Relaxed surfaces of Ba2HgF6 (P-3m1)

Miller indices refer to the conventional cell with roughly a = 6.2 Å, c = 4.5 Å. A slab's termination, or an adsorbate's site, needn't be the most stable one. Unless it was free, the lattice is the bulk crystal's, which may come from another functional.

A (10-11) slab (16 Ba, 48 F and 8 Hg atoms), relaxed in r2SCAN with the first 26 atoms held:
72
Lattice="7.6327 0 0 2.4179 11.4899 0 0 0 29.3082" pbc="T T F"
F 5.703 2.588 12.575
Ba 4.202 5.371 12.644
F 3.096 8.333 12.575
Ba 9.228 11.116 12.644
Ba 8.077 3.666 13.287
Ba 5.469 9.411 13.287
F 1.551 0.704 13.356
F 6.576 6.449 13.356
F 2.792 3.201 14.461
F 1.64 5.739 14.461
F 7.817 8.946 14.461
F 6.665 11.484 14.461
Hg 4.836 2.195 14.654
Hg 2.228 7.94 14.654
F 6.88 1.188 14.848
F 5.424 4.396 14.848
F 4.272 6.933 14.848
F 2.817 10.141 14.848
Ba 1.595 0.724 16.021
F 8.121 3.686 15.952
Ba 6.62 6.469 16.021
F 5.513 9.431 15.952
F 3.968 1.801 16.733
Ba 2.862 4.763 16.664
F 8.994 7.546 16.733
Ba 7.887 10.508 16.664
F 5.889 0.713 8.222
F 4.28 10.542 8.229
F 7.703 2.743 8.339
Hg 0.516 0.612 8.651
F 5.804 8.085 8.74
F 2.921 1.975 9.228
Ba 6.93 10.219 9.167
F 8.851 7.04 9.293
Ba 1.683 4.415 9.462
Ba 3.519 8.274 9.763
Ba 5.499 2.738 9.87
F 4.107 5.01 9.902
F 9.548 10.34 9.969
F 7.064 4.582 10.885
F 7.841 1.587 10.954
F 4.75 10.391 10.977
F 4.741 0.503 11.106
Hg 7.48 6.971 11.194
Hg 2.546 1.127 11.37
F 5.296 7.434 11.381
F 7.513 9.25 11.595
F 2.627 3.332 11.69
F 1.746 5.843 11.684
F 5.318 4.292 17.624
F 4.437 6.803 17.618
F 7.183 0.884 17.713
F 1.768 2.701 17.928
Hg 4.518 9.008 17.938
Hg 7.216 3.163 18.114
F 2.323 9.631 18.202
F 4.731 11.233 18.331
F 7.633 5.552 18.424
F 6.856 8.548 18.354
F 7.567 11.284 19.339
F 2.957 5.124 19.406
Ba 1.565 7.396 19.438
Ba 3.545 1.861 19.546
Ba 5.381 5.719 19.846
F 5.846 3.095 20.015
F 4.143 8.159 20.08
Ba 2.552 11.405 20.141
F 1.26 2.05 20.568
Hg 6.548 9.522 20.657
F 6.993 7.392 20.969
F 8.807 9.422 21.086
F 5.202 11.083 21.079
